Relaxed structures: Hf3MnN

In Hf3MnN, a fraction x of the Mn atoms was replaced by V. Every composition used one cell of 10 atoms with 2 of these sites, and the atoms and the lattice relaxed.

Hf3MnN (Cmcm), relaxed in PBEsol:
{"group": "Cmcm", "cell": {"a": 3.234, "b": 11.123, "c": 8.442}, "sites": [["Hf", "4c", 0, 0.0608, 0.75], ["Hf", "8f", 0, 0.3642, 0.5582], ["Mn", "4c", 0, 0.2589, 0.25], ["N", "4a", 0, 0, 0]]}

Hf3MnN (Cmcm), relaxed in r2SCAN+rVV10:
{"group": "Cmcm", "cell": {"a": 3.25, "b": 11.173, "c": 8.471}, "sites": [["Hf", "4c", 0, 0.0604, 0.75], ["Hf", "8f", 0, 0.3638, 0.5588], ["Mn", "4c", 0, 0.2601, 0.25], ["N", "4a", 0, 0, 0]]}

Hf3MnN (Cmcm), relaxed in HSE06:
{"group": "Cmcm", "cell": {"a": 3.263, "b": 11.253, "c": 8.491}, "sites": [["Hf", "4c", 0, 0.0593, 0.75], ["Hf", "8f", 0, 0.3631, 0.5596], ["Mn", "4c", 0, 0.2594, 0.25], ["N", "4a", 0, 0, 0]]}

Hf6MnVN2 (Amm2), spin-polarized, relaxed in PBEsol:
{"group": "Amm2", "cell": {"a": 8.541, "b": 3.215, "c": 11.386}, "sites": [["Hf", "2a", 0, 0, 0.9439], ["Hf", "2b", 0.5, 0, 0.0462], ["Hf", "4c", 0.1939, 0, 0.636], ["Hf", "4c", 0.2935, 0, 0.3673], ["Mn", "2a", 0, 0, 0.262], ["N", "4c", 0.2466, 0, 0.0006], ["V", "2b", 0.5, 0, 0.7401]]}

Hf6MnVN2 (Amm2), spin-polarized, relaxed in r2SCAN+rVV10:
{"group": "Amm2", "cell": {"a": 8.8, "b": 3.227, "c": 11.575}, "sites": [["Hf", "2a", 0, 0, 0.9581], ["Hf", "2b", 0.5, 0, 0.0434], ["Hf", "4c", 0.2078, 0, 0.632], ["Hf", "4c", 0.2952, 0, 0.3691], ["Mn", "2a", 0, 0, 0.2552], ["N", "4c", 0.2493, 0, 0.9996], ["V", "2b", 0.5, 0, 0.7419]]}

Hf6MnVN2 (Amm2), spin-polarized, relaxed in HSE06:
{"group": "Amm2", "cell": {"a": 8.948, "b": 3.244, "c": 11.692}, "sites": [["Hf", "2a", 0, 0, 0.9638], ["Hf", "2b", 0.5, 0, 0.041], ["Hf", "4c", 0.2138, 0, 0.6287], ["Hf", "4c", 0.2928, 0, 0.3713], ["Mn", "2a", 0, 0, 0.255], ["N", "4c", 0.2504, 0, 0.999], ["V", "2b", 0.5, 0, 0.7423]]}

Hf3VN (Cmcm), unstable to distortion according to a learned potential, relaxed in PBEsol:
{"group": "Cmcm", "cell": {"a": 3.129, "b": 11.853, "c": 8.668}, "sites": [["Hf", "4c", 0, 0.0367, 0.75], ["Hf", "8f", 0, 0.3675, 0.5356], ["N", "4a", 0, 0, 0], ["V", "4c", 0, 0.2644, 0.25]]}

Hf3VN (Cmcm), unstable to distortion according to a learned potential, relaxed in r2SCAN+rVV10:
{"group": "Cmcm", "cell": {"a": 3.145, "b": 11.9, "c": 8.717}, "sites": [["Hf", "4c", 0, 0.0376, 0.75], ["Hf", "8f", 0, 0.3672, 0.5372], ["N", "4a", 0, 0, 0], ["V", "4c", 0, 0.2643, 0.25]]}

Hf3VN (Cmcm), unstable to distortion according to a learned potential, relaxed in HSE06:
{"group": "Cmcm", "cell": {"a": 3.149, "b": 11.979, "c": 8.764}, "sites": [["Hf", "4c", 0, 0.0385, 0.75], ["Hf", "8f", 0, 0.3673, 0.5374], ["N", "4a", 0, 0, 0], ["V", "4c", 0, 0.264, 0.25]]}
